Relaxed point defects in NaGeS2 (P2/m)

Each is one defect in a periodic cell, named by the atoms that it adds and removes. Nearby atoms may have rearranged, and its site needn't be the most stable one. Unless it was free, the lattice is the bulk crystal's, which may come from another functional.

One Ge vacancy (Ge11Na12S24, charge +2), relaxed in r2SCAN:
47
Lattice="-2.2004 7.2411 6.4205 -8.3782 -7.2411 0.438 6.1777 -7.2411 5.9825" pbc="T T T"
Na -4.287 -5.364 1.061
S -2.349 -3.558 1.543
S 1.406 -1.619 1.579
S -7.084 -5.649 2.037
Na -0.962 -5.445 3.19
Na -1.131 -1.755 3.289
Na -1.239 1.869 3.254
S -3.725 -9.07 4.679
S -3.729 -5.418 4.719
S 0.361 -7.357 4.838
S 0.334 -3.602 4.831
S -3.761 -1.766 4.802
S -3.795 1.833 4.793
S 0.269 0.124 4.86
S -8.064 -3.293 5.31
Ge 4.894 -7.257 5.691
Ge -3.408 -10.862 6.069
Na 2.006 -9.161 6.146
Ge -3.339 -7.25 6.075
Na 1.941 -5.451 6.148
Ge -3.322 -3.615 6.128
Na 1.987 -1.757 6.124
Ge -3.358 0.044 6.186
Ge -3.382 3.599 6.171
Ge -1.03 -10.897 6.533
Ge -0.951 -7.282 6.543
Na -6.339 -5.36 6.561
Ge -0.929 -3.601 6.574
Ge -0.958 0.06 6.628
Ge -0.994 3.654 6.561
Na -6.203 -1.802 6.689
S -9.468 -0.012 7.121
S 3.691 -3.656 7.347
S 3.732 -7.237 7.452
S -4.593 -7.245 7.828
S -0.576 -9.142 7.945
S -0.55 -5.469 7.93
S -4.577 -3.631 7.883
S -0.528 -1.784 7.969
S -4.594 0 7.956
S -0.48 1.923 7.974
Na -3.343 -9.128 9.391
Na -3.203 -5.425 9.417
Na -3.15 -1.882 9.555
S 2.52 -1.801 10.75
S -5.792 -5.505 11.136
S -1.787 -4.027 11.412

One Ge vacancy (Ge11Na12S24, charge -2), relaxed in r2SCAN:
47
Lattice="-2.2004 7.2411 6.4205 -8.3782 -7.2411 0.438 6.1777 -7.2411 5.9825" pbc="T T T"
S -1.666 0.063 1.13
S -2.517 -3.704 1.435
S 1.116 -2.113 1.562
S -6.588 -4.902 2.349
Na -0.717 1.886 2.967
Na -1.135 -5.439 3.222
Na -1.232 -1.814 3.188
S -3.947 1.594 4.721
S -3.699 -8.82 4.813
S -3.825 -5.349 4.801
S -3.794 -1.845 4.752
S 0.344 -7.167 4.918
S 0.218 -3.595 4.903
S 0.221 -0.039 4.915
S -8.093 -3.664 5.462
Na 2.394 -5.406 5.755
Na 2.304 -8.986 5.943
Ge -3.323 -10.798 6.068
Na 2.112 -1.809 6.106
Ge -3.421 3.283 6.133
Ge -3.318 -7.103 6.197
Ge -3.411 -3.59 6.183
Ge -3.455 -0.088 6.153
Ge -2.234 6.436 6.415
Na -6.344 -5.456 6.625
Ge -0.936 -7.084 6.675
Ge -1.016 -3.619 6.667
Ge -1.046 -0.088 6.656
Ge -1.067 3.291 6.688
Ge -0.945 -10.771 6.753
Na -6.83 -1.739 7.015
Na -6.781 1.763 7.017
S 3.773 -3.603 7.42
S -4.604 -7.187 7.935
S -4.694 -3.561 7.904
S -4.717 -0.043 7.907
S -0.591 -8.819 8.03
S -0.541 -5.321 8.075
S -0.642 -1.839 8.056
S -0.529 1.593 8.099
Na -3.174 -9.06 9.578
Na -3.322 -1.82 9.724
Na -3.592 -5.336 9.832
S 2.79 -2.112 10.837
S -6.117 -4.893 10.899
S -1.867 -3.582 11.377
S -2.786 -7.187 11.713

One Ge vacancy (Ge11Na12S24, charge -4), loosely relaxed in r2SCAN:
47
Lattice="-2.2004 7.2411 6.4205 -8.3782 -7.2411 0.438 6.1777 -7.2411 5.9825" pbc="T T T"
S -2.147 0.009 1.412
S -2.562 -3.739 1.46
S 1.44 -1.99 1.659
S -6.957 -5.347 1.881
Na -1.033 -1.855 3.088
Na -0.978 1.846 3.081
Na -1.125 -5.437 3.218
S -3.766 -1.875 4.745
S -3.801 1.651 4.747
S -3.837 -8.856 4.83
S -3.764 -5.402 4.867
S 0.282 -3.638 4.928
S 0.246 -0.04 4.93
S 0.187 -7.157 5.114
S -8.218 -3.693 5.431
Ge 5.766 -7.207 5.926
Na 2.256 -8.986 6.018
Na 2.327 -5.484 6.005
Ge -3.344 -10.776 6.102
Ge -3.444 -0.082 6.13
Ge -3.458 3.497 6.117
Ge -3.365 -3.582 6.213
Na 2.007 -1.815 6.167
Ge -3.415 -7.179 6.3
Ge -1.061 -0.082 6.649
Na -6.699 1.703 6.593
Ge -0.986 -10.766 6.672
Na -6.475 -5.373 6.695
Ge -0.972 -3.703 6.699
Na -6.836 -1.628 6.694
Ge -1.12 3.569 6.761
Ge -1.04 -7.208 6.913
S 3.755 -3.535 7.435
S -4.671 -3.585 7.924
S -4.67 -0.053 7.91
S -4.803 -7.176 7.956
S -0.606 -1.851 8.035
S -0.673 1.649 8.062
S -0.64 -9.04 8.156
S -0.743 -5.385 8.262
Na -3.365 -1.772 9.701
Na -3.355 -8.97 9.817
Na -3.342 -5.464 9.837
S 2.363 -2.081 10.724
S -1.525 -7.21 10.757
S -5.944 -5.226 11.171
S -1.924 -3.471 11.309

One Ge vacancy (Ge11Na12S24, charge +1, atomic moments summing to 0.7 μB), relaxed in r2SCAN:
47
Lattice="-2.2004 7.2411 6.4205 -8.3782 -7.2411 0.438 6.1777 -7.2411 5.9825" pbc="T T T"
S -2.386 -3.597 1.474
S 1.334 -1.767 1.529
S -6.787 -5.151 2.275
Na -1.044 1.867 3.141
Na -1.031 -5.442 3.161
Na -1.191 -1.776 3.252
S -3.725 -9.079 4.729
S -3.773 -5.425 4.735
S -3.828 1.778 4.729
S 0.339 -7.289 4.816
S 0.303 -3.597 4.819
S -3.807 -1.802 4.762
S 0.258 0.07 4.855
S -8.051 -3.382 5.339
Ge 5.044 -7.31 5.69
Na 2.036 -9.099 6.085
Ge -3.325 -7.243 6.092
Na 2.027 -5.445 6.063
Ge -3.354 -3.612 6.112
Na 2.021 -1.775 6.122
Ge -3.405 0.002 6.134
Ge -3.41 3.559 6.099
Ge -3.309 -10.852 6.155
Na -6.327 -5.4 6.518
Ge -0.939 -7.205 6.552
Ge -0.961 -3.591 6.564
Ge -1.005 0.011 6.6
Ge -1.032 3.564 6.554
Ge -0.948 -10.804 6.716
Na -6.429 -1.867 7.01
S -9.417 -0.261 6.999
Na -6.522 1.863 7.236
S 3.799 -7.245 7.412
S 3.698 -3.658 7.375
S -4.574 -7.241 7.854
S -0.552 -5.402 7.937
S -4.582 -3.65 7.887
S -4.637 -0.018 7.912
S -0.54 -8.933 7.999
S -0.572 -1.797 7.965
S -0.56 1.832 7.968
Na -3.361 -9.129 9.479
Na -3.203 -5.401 9.481
Na -3.191 -1.89 9.607
S 2.436 -1.835 10.711
S -5.696 -5.5 11.189
S -1.86 -3.865 11.407

One Ge vacancy (Ge11Na12S24, charge -1, atomic moments summing to 0.7 μB), relaxed in r2SCAN:
47
Lattice="-2.2004 7.2411 6.4205 -8.3782 -7.2411 0.438 6.1777 -7.2411 5.9825" pbc="T T T"
S -2.521 -3.666 1.429
S 1.1 -2.106 1.562
S -6.624 -4.966 2.299
Na -0.752 1.901 3.032
Na -1.131 -5.418 3.204
Na -1.241 -1.802 3.199
S -3.953 1.592 4.727
S -3.693 -8.864 4.806
S -3.822 -5.377 4.794
S -3.796 -1.86 4.759
S 0.34 -7.172 4.914
S 0.225 -3.596 4.9
S 0.215 -0.031 4.913
S -8.096 -3.627 5.469
Na 2.348 -5.398 5.792
Na 2.318 -8.964 5.904
Ge -3.33 -10.789 6.088
Na 2.081 -1.794 6.113
Ge -3.422 3.28 6.133
Ge -3.318 -7.125 6.193
Ge -3.407 -3.609 6.18
Ge -3.459 -0.097 6.159
Ge -2.233 6.435 6.416
Na -6.353 -5.446 6.616
Ge -0.932 -10.759 6.739
Ge -0.936 -7.112 6.668
Ge -1.012 -3.634 6.664
Ge -1.049 -0.093 6.659
Ge -1.071 3.288 6.692
Na -6.729 1.773 6.981
S 4.522 -7.119 7.094
Na -6.831 -1.729 7.054
S 3.769 -3.588 7.431
S -4.609 -7.19 7.927
S -4.692 -3.559 7.905
S -4.715 -0.035 7.92
S -0.601 -8.857 8.044
S -0.549 -5.354 8.068
S -0.634 -1.852 8.051
S -0.522 1.594 8.099
Na -3.188 -9.04 9.587
Na -3.294 -1.81 9.693
Na -3.544 -5.327 9.783
S 2.799 -2.103 10.842
S -6.069 -4.965 10.955
S -1.869 -3.575 11.366
S -2.789 -7.141 11.735

One Ge vacancy (Ge11Na12S24, charge -3, atomic moments summing to 0.6 μB), loosely relaxed in r2SCAN:
47
Lattice="-2.2004 7.2411 6.4205 -8.3782 -7.2411 0.438 6.1777 -7.2411 5.9825" pbc="T T T"
S -1.954 0.025 1.325
S -2.55 -3.731 1.456
S 1.6 -2.239 1.859
S -7.141 -5.227 1.969
Na -0.958 -1.865 3.009
Na -1.101 -5.439 3.136
Na -1.184 1.844 3.209
S -3.844 -8.872 4.738
S -3.8 -1.907 4.724
S -3.782 -5.411 4.761
S -3.8 1.614 4.784
S 0.272 -3.676 4.928
S 0.214 -0.059 4.918
S 0.266 -7.19 4.959
S -8.191 -3.684 5.437
Na 2.428 -5.53 5.928
Na 2.396 -8.949 5.952
Ge -3.339 -10.658 6.122
Ge -3.402 -3.625 6.149
Na 1.987 -1.801 6.126
Ge -3.454 -0.132 6.133
Ge -3.458 3.535 6.094
Ge -3.39 -7.171 6.176
Ge -2.205 -14.014 6.404
Ge -1.014 -3.66 6.649
Ge -1.001 -10.638 6.701
Ge -1 -7.191 6.711
Na -6.517 -5.426 6.738
Ge -1.076 -0.117 6.65
Na -6.757 1.727 6.826
Ge -1.103 3.536 6.776
Na -6.896 -1.718 6.941
S 3.696 -3.523 7.384
S -4.681 -7.184 7.9
S -4.663 -3.61 7.892
S -4.736 -0.083 7.881
S -0.618 -1.894 8.039
S -0.567 -8.893 8.131
S -0.657 -5.403 8.084
S -0.689 1.582 8.068
Na -3.308 -1.804 9.636
Na -3.243 -5.378 9.662
Na -3.541 -9.071 9.833
S 2.298 -2.196 10.59
S -5.622 -5.226 11.259
S -1.878 -3.485 11.396
S -2.457 -7.211 11.496

One S vacancy (Ge12Na12S23, charge +2), relaxed in r2SCAN:
47
Lattice="-2.2004 7.2411 6.4205 -8.3782 -7.2411 0.438 6.1777 -7.2411 5.9825" pbc="T T T"
S -2.563 -3.743 1.412
S 1.544 -1.882 1.536
S -6.775 -5.484 2.009
Na -1.174 -1.915 2.953
Na -1.073 1.819 2.983
Na -1.111 -5.223 3.405
S -3.876 -1.876 4.635
S -3.895 1.839 4.591
S -3.811 -9.008 4.805
S -3.761 -5.385 4.83
S 0.245 -7.151 4.882
S 0.247 -3.247 4.951
S -8.061 -0.102 5.318
S -8.126 -4.037 5.409
Ge 4.989 -7.249 5.68
Ge -3.257 0 5.67
Na 1.994 -5.352 6.109
Ge -3.462 3.575 6.119
Ge -3.387 -10.844 6.151
Na 1.953 -9.031 6.168
Ge -3.391 -7.218 6.199
Ge -3.416 -3.586 6.2
Na -6.47 -2.016 6.396
Na 1.992 -1.798 6.541
Ge -0.996 -10.87 6.634
Ge -1.002 -7.211 6.644
Na -6.468 1.78 6.551
Ge -1.082 3.517 6.644
Ge -1.029 -3.511 6.681
Ge -9.384 -0.038 7.026
Na -6.467 -5.367 7.27
Ge -1.539 0.015 7.326
S 3.725 -7.262 7.434
S 3.741 -3.63 7.47
S -4.675 -3.46 7.939
S -3.811 0.028 7.862
S -0.576 -9.044 8.004
S -4.62 -7.217 7.974
S -0.594 -5.354 7.983
S -0.554 -1.798 8.197
S -0.635 1.86 8.231
Na -3.2 -9.144 9.604
Na -3.236 -5.429 9.618
Na -3.349 -1.871 9.836
S 2.416 -1.848 10.737
S -5.992 -5.421 11.185
S -1.921 -3.641 11.318

One S vacancy (Ge12Na12S23, charge -2), relaxed in r2SCAN:
47
Lattice="-2.2004 7.2411 6.4205 -8.3782 -7.2411 0.438 6.1777 -7.2411 5.9825" pbc="T T T"
Ge -6.967 -7.09 1.099
S -2.485 -3.67 1.442
Na -1.057 -1.836 3.071
Na -1.128 -5.44 3.159
Na -1.276 1.799 3.21
S -3.822 1.782 4.743
S -3.781 -9.008 4.835
S -3.85 -5.412 4.769
S -3.86 -1.842 4.754
S 0.258 -0.031 4.829
S 0.239 -7.168 4.891
S 0.217 -3.61 4.876
S -8.12 -3.697 5.292
S -8.226 -0.034 5.48
Ge 5.166 -7.243 5.882
Na 2.13 -5.411 6.073
Na 2.074 -1.837 6.095
Ge -3.421 -0.034 6.111
Ge -3.384 3.616 6.135
Na 1.973 -9.022 6.159
Ge -3.383 -7.212 6.182
Ge -3.441 -3.622 6.158
Ge -3.192 -10.844 6.292
Na -6.365 1.828 6.281
Na -6.414 -5.457 6.642
Ge -1.049 -3.602 6.62
Ge -1.027 -0.057 6.565
Ge -1.004 3.524 6.619
Ge -1.001 -7.178 6.669
Na -6.506 -1.827 6.664
Ge -0.76 -10.997 6.976
S 3.669 -7.27 7.5
S 3.718 -3.585 7.495
S -4.675 -7.208 7.918
S -4.697 -3.613 7.911
S -4.68 -0.006 7.859
S -0.663 -5.333 8.024
S -0.632 -1.806 7.979
S -0.635 1.677 7.975
S -0.586 -8.833 8.083
S -0.585 5.137 8.074
Na -3.292 -9.018 9.656
Na -3.39 -1.805 9.709
Na -3.366 -5.421 9.795
S 2.416 -1.81 10.806
S 2.421 1.812 10.889
S -2.003 -3.531 11.366

One S vacancy (Ge12Na12S23, charge +1, atomic moments summing to 0.7 μB), relaxed in r2SCAN:
47
Lattice="-2.2004 7.2411 6.4205 -8.3782 -7.2411 0.438 6.1777 -7.2411 5.9825" pbc="T T T"
S -2.588 -3.752 1.433
S 1.499 -1.845 1.583
S -6.767 -5.459 2.037
Na -1.274 -1.941 3.042
Na -1.132 1.809 3.077
Na -1.08 -5.277 3.321
S -4.045 1.985 4.544
S -4.039 -2.015 4.584
S -3.801 -9.014 4.812
S -3.764 -5.418 4.847
S 0.235 -7.154 4.907
S 0.22 -3.279 4.983
S -8.095 -0.095 5.34
Ge -3.071 -0.001 5.336
S -8.157 -4.003 5.448
Ge 4.987 -7.24 5.729
Na 1.966 -5.348 6.135
Ge -3.479 3.541 6.131
Ge -3.382 -10.839 6.159
Na 1.955 -9.042 6.177
Ge -3.412 -7.226 6.212
Ge -3.448 -3.563 6.176
Na -6.42 -2.003 6.335
Na -6.384 1.768 6.439
Ge -0.996 -10.871 6.645
Na 1.935 -1.838 6.63
Ge -1.03 -7.222 6.657
Ge -1.059 -3.504 6.726
Ge -1.092 3.513 6.721
Ge -9.392 -0.018 7.072
Ge -1.246 0.024 7.15
Na -6.479 -5.337 7.288
S 3.702 -7.257 7.474
S 3.753 -3.641 7.483
S -3.532 0.036 7.589
S -0.591 -9.05 8.02
S -4.65 -7.229 7.989
S -0.655 -5.385 8.006
S -4.683 -3.448 7.953
S -0.514 -1.897 8.275
S -0.57 1.946 8.318
Na -3.241 -9.148 9.648
Na -3.276 -5.409 9.628
Na -3.284 -1.812 9.726
S 2.424 -1.821 10.795
S 2.375 1.818 10.783
S -1.938 -3.627 11.319

One interstitial Ge atom (Ge13Na12S24, charge +2), relaxed in r2SCAN:
49
Lattice="-2.2004 7.2411 6.4205 -8.3782 -7.2411 0.438 6.1777 -7.2411 5.9825" pbc="T T T"
S -2.45 -3.599 1.563
S -6.81 -5.357 1.997
Na -1.176 1.8 3.235
Na -1.172 -5.349 3.339
Na -1.266 -1.782 3.379
Na -5.691 -3.564 3.816
S -3.887 -8.997 4.862
S 0.202 -7.175 4.942
S -3.809 -5.355 4.925
S -3.815 -1.773 4.945
S -3.765 1.891 4.897
S 0.112 0.021 5.043
S 0.148 -3.56 5.054
S -8.026 0.033 5.327
S -8.094 -3.67 5.354
Ge 5.014 -7.238 5.785
Na 2.005 -8.993 6.1
Ge -3.462 -10.841 6.207
Na 1.957 -5.409 6.243
Ge -3.452 -7.237 6.279
Na 1.935 -1.778 6.28
Ge -3.49 0.095 6.304
Ge -3.36 3.711 6.26
Ge -3.436 -3.589 6.365
Na -6.388 1.975 6.48
Ge -1.073 -10.796 6.58
Ge -1.051 -7.15 6.684
Ge -0.943 3.621 6.711
Ge -1.046 -3.57 6.838
Ge -6.416 -1.727 6.761
Ge -1.095 0.029 6.819
Na -6.531 -5.51 6.909
Ge -9.312 0.034 7.063
S 3.743 -7.249 7.512
S 3.676 -3.614 7.521
S -4.963 0.047 7.937
S -0.677 -9.023 8.017
S -4.695 -7.209 8.028
S -4.88 -3.53 8.007
S -0.659 -5.417 8.151
S -0.719 -1.754 8.213
S -0.631 1.861 8.155
S -8.544 -1.768 8.379
Na -3.322 -9.057 9.639
Na -3.35 -5.394 9.671
Na -3.474 -1.719 9.735
S 2.43 -1.788 10.809
S -5.952 -5.445 11.257
S -1.999 -3.545 11.273

One interstitial Ge atom (Ge13Na12S24, charge +4), loosely relaxed in r2SCAN:
49
Lattice="-2.2004 7.2411 6.4205 -8.3782 -7.2411 0.438 6.1777 -7.2411 5.9825" pbc="T T T"
S -2.396 -0.191 1.65
S -2.762 -3.546 1.716
S -6.226 -5.426 2.031
S -6.604 -9.031 2.158
Ge -3.872 -5.423 2.276
Na -0.806 -5.312 3.402
Na -0.923 -1.756 3.389
Na -1.305 1.722 3.409
S -3.654 -5.434 4.603
S -3.694 -9.258 4.827
S -3.799 -1.57 4.807
S 0.329 -7.216 4.869
S 0.409 -3.554 5.02
S -3.755 1.914 4.993
S 0.14 0.016 5.143
S -8.361 -3.692 5.439
Ge 5.061 -7.232 5.919
Na 2 -9.003 6.006
Ge -3.327 -7.441 6.137
Ge -3.344 -3.411 6.109
Na -6.458 -1.888 6.176
Ge -3.338 -11.01 6.297
Na 2.051 -5.486 6.286
Na 2.034 -1.814 6.333
Ge -3.414 0.097 6.315
Ge -3.373 3.678 6.375
Ge -0.879 -10.822 6.625
Ge -0.943 -7.257 6.588
Na -6.448 -5.4 6.633
Ge -0.955 -3.555 6.664
Ge -1.009 0.029 6.938
Ge -0.955 3.618 6.903
Ge -9.235 -0.076 7.115
S 3.768 -3.708 7.579
S -4.72 -3.46 7.739
S -4.65 -7.179 7.782
S -0.546 -9.022 8.007
S -0.742 -5.424 7.968
S -5.092 -0.067 7.97
S -0.743 -1.848 8.204
S -0.59 1.831 8.294
Na -3.434 -9.091 9.625
Na -3.529 -5.369 9.583
Na -3.383 -1.79 9.694
Na -0.232 -5.495 10.708
S 2.392 1.71 10.901
S 2.421 -1.815 10.978
S -2.087 -7.315 11.194
S -1.974 -3.556 11.219

One interstitial Ge atom (Ge13Na12S24, charge -2), loosely relaxed in r2SCAN:
49
Lattice="-2.2004 7.2411 6.4205 -8.3782 -7.2411 0.438 6.1777 -7.2411 5.9825" pbc="T T T"
S -2.476 -3.584 1.446
S -5.944 -4.364 2.613
Ge -5.766 -6.716 3.015
Na -0.949 -1.756 3.047
Na -1.237 -5.431 3.091
Na -1.259 1.705 3.259
S 0.931 0.082 4.213
S 0.219 -7.143 4.805
S -3.812 -5.407 4.811
S 0.169 -3.582 4.788
S -4.037 1.725 4.839
S -3.664 -9.114 4.922
S -4.129 -1.833 4.892
S -3.655 -12.658 4.96
S -8.203 -3.713 5.15
S -8.254 -0.052 5.396
Ge 5.074 -7.317 5.878
Na 1.991 -1.785 6.016
Na 1.977 -8.999 6.128
Na 2.025 -5.375 6.059
Ge -1.099 -0.137 6.129
Ge -3.48 3.555 6.074
Ge -3.393 -7.196 6.197
Ge -3.476 -3.551 6.186
Ge -3.273 -10.89 6.386
Ge -3.63 -0.054 6.458
Na -6.499 1.883 6.522
Ge -1.095 3.406 6.458
Ge -1.015 -7.045 6.581
Na -6.466 -5.44 6.606
Ge -1.056 -3.513 6.573
Na -6.532 -1.916 6.555
Ge -0.853 -10.677 6.909
Ge -9.261 -0.142 7.355
S 3.614 -7.236 7.496
S 3.645 -3.612 7.538
S -0.668 1.577 7.71
S -0.531 -1.742 7.836
S -4.696 -7.228 7.91
S -0.642 4.987 7.945
S -0.593 -8.682 8.035
S -0.598 -5.272 7.952
S -4.682 -3.635 7.982
S -5.224 0.025 8.06
Na -3.463 -1.726 9.631
Na -3.427 -9.024 9.685
Na -3.364 -5.42 9.737
S 2.309 -1.781 10.776
S -2.055 -3.512 11.393

One interstitial Ge atom (Ge13Na12S24, charge -4), loosely relaxed in r2SCAN:
49
Lattice="-2.2004 7.2411 6.4205 -8.3782 -7.2411 0.438 6.1777 -7.2411 5.9825" pbc="T T T"
S -2.421 -3.568 1.49
S -5.845 -5.908 2.258
Na -0.877 -1.635 2.839
Na -1.255 -5.379 3.297
Na -1.51 2.106 3.632
S 3.734 -4.642 3.963
S -4.096 -8.559 4.76
S 0.137 -7.22 4.883
S 0.095 -3.514 4.869
S 0.153 0.033 4.884
S -3.774 -5.257 4.996
S -3.982 -1.883 4.989
S -3.832 1.524 4.997
S -8.01 -3.724 5.465
S -8.053 -0.224 5.47
Ge -3.392 -10.777 5.965
Na 1.9 -5.289 5.986
Na 2.081 -1.801 6.052
Ge -3.324 3.492 6.172
Ge -3.39 -7.14 6.268
Ge -3.393 -3.553 6.404
Ge -3.4 -0.19 6.375
S 3.606 -7.287 6.544
Na -6.346 1.702 6.61
Na -6.349 -5.501 6.732
Ge -0.993 -3.542 6.734
Ge -0.996 -0.14 6.702
Ge -0.984 -7.233 6.752
Ge -0.94 3.447 6.766
Na -6.434 -1.876 6.962
Ge -0.938 -11.122 7.103
Ge 5.496 -6.032 7.086
S 3.678 -3.633 7.386
Ge -9.204 -0.108 7.38
S -0.541 -5.334 8.033
S -4.63 -7.221 8.06
S -0.335 -1.823 8.076
S -4.613 -0.091 8.143
S -0.584 1.589 8.094
S -0.486 -8.741 8.224
S -4.628 -3.7 8.17
S -0.388 5.036 8.215
Na -3.229 -9.121 9.631
Na -3.061 -5.572 9.791
Na -3.652 -1.937 10.108
S 2.535 -2.459 10.475
Ge 2.607 0.581 11.035
S -2.013 -3.746 11.523
Na -0.026 -1.983 11.809

One interstitial Ge atom (Ge13Na12S24, charge -1, atomic moments summing to 0.6 μB), loosely relaxed in r2SCAN:
49
Lattice="-2.2004 7.2411 6.4205 -8.3782 -7.2411 0.438 6.1777 -7.2411 5.9825" pbc="T T T"
S -2.495 -3.587 1.461
S -5.97 -4.286 2.645
Ge -6.018 -6.545 2.992
Na -1.159 -5.425 3.082
Na -0.987 -1.768 3.072
Na -1.413 1.745 3.322
S 0.949 0.107 4.206
S -3.839 -5.464 4.743
S 0.228 -7.142 4.818
S 0.185 -3.527 4.837
S -4.071 -1.845 4.811
S -4.038 1.769 4.797
S -3.658 -9.132 4.89
S -8.222 -3.753 5.193
S -8.201 -0.059 5.407
Ge 5.087 -7.295 5.869
Na 1.984 -8.987 6.123
Na 2.016 -5.38 6.063
Ge -3.493 -3.599 6.128
Na 1.995 -1.784 6.07
Ge -3.477 3.565 6.108
Ge -3.407 -7.22 6.17
Ge -1.09 -0.125 6.266
Ge -3.583 -0.046 6.291
Ge -3.287 -10.889 6.37
Na -6.478 -1.925 6.529
Ge -1.099 3.403 6.51
Ge -1.033 -7.039 6.569
Ge -1.091 -3.543 6.583
Na -6.457 1.86 6.556
Na -6.494 -5.453 6.691
Ge -0.879 -10.643 6.881
Ge -9.253 -0.201 7.313
S 3.655 -7.24 7.497
S 3.638 -3.61 7.524
S -0.712 1.6 7.823
S -4.691 -7.241 7.9
S -4.702 -3.66 7.918
S -0.721 -1.779 7.925
S -0.636 -8.673 8.037
S -0.626 -5.285 7.967
S -4.99 -0.01 7.97
S -0.597 5.007 7.968
Na -3.381 -1.774 9.586
Na -3.379 -9.038 9.666
Na -3.333 -5.423 9.7
S 2.371 -1.773 10.796
S -5.823 -5.429 11.368
S -2.028 -3.536 11.408

One interstitial Ge atom (Ge13Na12S24, charge -3, atomic moments summing to 0.6 μB), loosely relaxed in r2SCAN:
49
Lattice="-2.2004 7.2411 6.4205 -8.3782 -7.2411 0.438 6.1777 -7.2411 5.9825" pbc="T T T"
S -2.472 -3.53 1.484
S 1.704 -2.092 1.83
S -5.889 -5.565 2.115
Na -0.956 -1.643 2.954
Na -1.262 -5.37 3.29
Na -1.496 2.082 3.909
S -4.341 -8.556 4.696
S 0.131 -7.262 4.869
S 0.142 -3.556 4.908
S -3.817 -5.303 4.953
S -3.92 -1.871 4.98
S 0.125 0.007 5.01
S -3.864 1.533 5.026
S -7.975 -0.165 5.451
S -8.002 -3.697 5.569
Na 2.033 -5.352 5.743
Ge -3.344 -10.516 5.808
Ge -3.478 -7.193 6.213
Na 1.98 -1.828 6.219
Ge -3.349 3.511 6.194
Ge -3.391 -3.598 6.353
Ge -3.435 -0.181 6.414
Na -6.299 1.765 6.516
S 3.768 -7.24 6.637
Ge -1.06 -7.376 6.683
Ge -1 -3.66 6.743
Ge -0.944 -11.155 6.836
Ge -1.042 -0.154 6.818
Ge -0.972 3.503 6.842
Na -6.416 -5.515 6.883
Na -6.454 -1.871 6.995
Ge 5.434 -5.694 7.311
S 3.841 -3.719 7.3
Ge -9.222 0.045 7.304
S -0.618 -5.512 8.022
S -0.617 -9.063 8.065
S -4.638 -7.296 8.06
S -4.616 -3.715 8.121
S -0.437 -1.918 8.141
S -4.694 -0.068 8.155
S -0.646 1.621 8.182
Na -3.189 -9.128 9.702
Na -3.081 -5.571 9.698
Na -3.58 -1.907 9.936
S 2.528 -2.479 10.446
S -6.455 -4.78 10.796
Ge 2.967 0.46 11.247
S -1.973 -3.71 11.358
Na 0.011 -1.916 11.809

One interstitial S atom (Ge12Na12S25, charge +2), loosely relaxed in r2SCAN:
49
Lattice="-2.2004 7.2411 6.4205 -8.3782 -7.2411 0.438 6.1777 -7.2411 5.9825" pbc="T T T"
Ge -7.19 -7.288 0.955
S -2.491 -3.818 1.525
S -2.423 -0.122 1.559
S 1.634 -1.879 1.798
S -6.975 -5.479 2.304
Na -1.108 -5.477 3.342
Na -1.039 -1.893 3.254
Na -1.103 1.74 3.252
S -3.72 -1.872 4.688
S -3.831 -5.507 4.847
S -3.506 1.806 4.766
S -3.849 -9.129 4.889
S 0.221 -7.365 5.006
S 0.31 -3.692 4.959
S 0.211 -0.038 5.037
S -8.224 -3.595 5.405
S -7.824 0.143 5.739
Ge 4.999 -7.329 5.793
Ge -3.39 -0.059 6.054
Na 2.013 -5.568 6.156
Ge -3.371 -3.663 6.15
Na -6.224 -2.034 6.15
Ge -3.483 -10.94 6.28
Ge -3.464 -7.303 6.255
Na 1.964 -1.848 6.262
Ge -3.325 3.571 6.297
Na 1.834 -9.166 6.617
Ge -1.009 -3.669 6.646
Ge -1.085 -7.356 6.715
Na -6.427 -5.441 6.724
S -6.414 1.424 6.703
Ge -1.123 -10.951 6.847
Ge -1.035 -0.047 6.78
Ge -0.977 3.598 6.804
S 3.579 -3.733 7.545
S -5.092 0.051 7.571
S -4.647 -3.48 7.886
S -4.715 -7.249 8.01
S -0.745 -5.485 8.062
S -0.695 -1.909 8.12
S -0.704 -9.109 8.183
S -0.649 1.745 8.159
Na -3.468 -9.182 9.594
Na -3.433 -5.389 9.628
Na -3.389 -1.916 9.83
Na 0.322 -4.068 10.179
S 2.429 -1.914 10.838
S 2.423 1.719 10.847
S -2.075 -3.714 11.499

One interstitial S atom (Ge12Na12S25, charge +4), loosely relaxed in r2SCAN:
49
Lattice="-2.2004 7.2411 6.4205 -8.3782 -7.2411 0.438 6.1777 -7.2411 5.9825" pbc="T T T"
S -2.458 -0.495 1.346
S -2.499 -2.678 1.433
S -6.832 -5.473 2.049
S -6.673 -9.004 2.058
Na -0.92 1.7 3.16
Na -0.598 -5.282 3.42
Na -0.627 -1.843 3.38
S 4.398 -5.431 4.425
S -3.351 -1.826 4.585
S -3.654 -5.455 4.687
S -3.97 -9.068 4.979
S 0.203 -7.215 5.022
Na -6.225 -1.781 5.043
S 0.262 0.014 5.065
S -8.236 -3.623 5.25
S 0.52 -3.566 5.16
S -4.282 1.803 5.822
Ge -3.134 -3.649 5.944
Na -6.277 -5.345 6.138
Ge -3.407 -7.212 6.234
Ge -3.212 3.93 6.214
Ge -3.529 -10.91 6.313
Ge -3.221 -0.335 6.301
Na 1.937 -5.568 6.365
Na 2.078 -1.75 6.485
Na -6.947 1.857 6.591
Ge -1.146 -10.856 6.715
Ge -0.808 3.665 6.716
Ge -1.036 -7.245 6.782
Ge -0.847 -3.647 6.812
Ge -0.85 0.025 6.878
Ge -9.34 -0.027 7.058
S -4.75 -3.269 7.527
S -4.901 -1.13 7.643
S 3.644 -3.832 7.663
S -4.76 -6.903 7.889
S -4.678 1.76 7.886
S -0.711 -9.088 8.117
S -0.499 1.89 8.13
S -0.636 -5.453 8.196
S -0.671 -1.817 8.233
Na -3.402 -9.002 9.48
Na -3.413 -5.341 9.646
Na -3.576 -1.68 9.987
S 2.519 -1.795 10.568
S -2.076 -7.228 11.192
S -2.211 -3.58 11.305
Na -0.157 -1.874 11.549
Ge 2.873 -0.02 11.966
